Relaxed point defects in S3Sr4Sb2Be2 (P-3m1)

Each is one defect in a periodic cell, named by the atoms that it adds and removes. Nearby atoms may have rearranged, and its site needn't be the most stable one. Unless it was free, the lattice is the bulk crystal's, which may come from another functional.

One S vacancy (Be14S20Sb14Sr28), relaxed in r2SCAN+rVV10:
76
Lattice="-8.488 -7.3508 0 10.61 -3.6754 0 -19.098 -3.6754 18.0007" pbc="T T T"
S -8.488 -7.351 0.006
S -4.244 -7.351 0.006
S 0.006 -7.354 0.01
S 4.244 -7.351 0.006
S -2.128 -3.679 0.01
S 2.121 -3.669 0.01
S 6.366 -3.675 0.004
Sr -6.367 -8.579 1.744
Sr -2.124 -8.577 1.746
Sr 2.12 -8.573 1.744
Sr -4.241 -4.9 1.744
Sr 0 -4.901 1.747
Sr 4.246 -4.902 1.746
Sr -2.122 -1.223 1.746
S -4.243 -9.803 3.484
S -0.002 -9.801 3.484
S -2.118 -6.129 3.484
S 2.122 -6.121 3.484
S -0.005 -2.452 3.484
S -4.243 -2.448 3.484
Sr -6.369 -11.018 5.218
Sr -12.732 -7.351 5.218
Sr -8.494 -7.354 5.223
Sr -4.238 -7.354 5.223
Sr 0.008 -7.353 5.218
Sr -6.366 -3.669 5.223
Sr -2.128 -3.682 5.218
Sb -14.855 -8.578 7.403
Sb -10.608 -8.576 7.403
Sb -6.366 -8.574 7.412
Sb -2.123 -8.574 7.403
Sb -8.487 -4.902 7.412
Sb -4.246 -4.901 7.412
Sb 0 -4.901 7.407
Be -12.732 -9.802 8.034
Be -8.487 -9.801 8.035
Be -4.245 -9.801 8.034
Be -10.61 -6.125 8.034
Be -6.366 -6.126 8.034
Be -2.123 -6.125 8.035
Be -8.489 -2.452 8.035
Be -8.488 -12.251 9.976
Be -14.854 -8.576 9.977
Be -10.61 -8.575 9.977
Be -6.367 -8.576 9.982
Be -12.733 -4.901 9.977
Be -8.488 -4.9 9.982
Be -4.243 -4.901 9.982
Sb -16.975 -9.8 10.606
Sb -12.732 -9.8 10.604
Sb -8.489 -9.801 10.606
Sb -14.854 -6.126 10.604
Sb -10.611 -6.126 10.604
Sb -6.366 -6.126 10.609
Sb -2.122 -6.127 10.606
Sr -14.854 -11.027 12.794
Sr -10.611 -11.027 12.793
Sr -12.732 -7.351 12.793
Sr -8.488 -7.35 12.794
Sr -4.244 -7.351 12.794
Sr -16.976 -7.35 12.793
Sr -10.609 -3.676 12.793
S -16.976 -12.25 14.528
S -12.731 -12.252 14.528
S -19.098 -8.576 14.528
S -14.854 -8.575 14.527
S -10.61 -8.577 14.527
S -16.977 -4.901 14.528
S -12.731 -4.9 14.527
Sr -14.854 -13.476 16.268
Sr -21.219 -9.802 16.267
Sr -16.975 -9.8 16.267
Sr -12.732 -9.8 16.266
Sr -19.1 -6.126 16.267
Sr -14.853 -6.126 16.266
Sr -10.611 -6.126 16.266
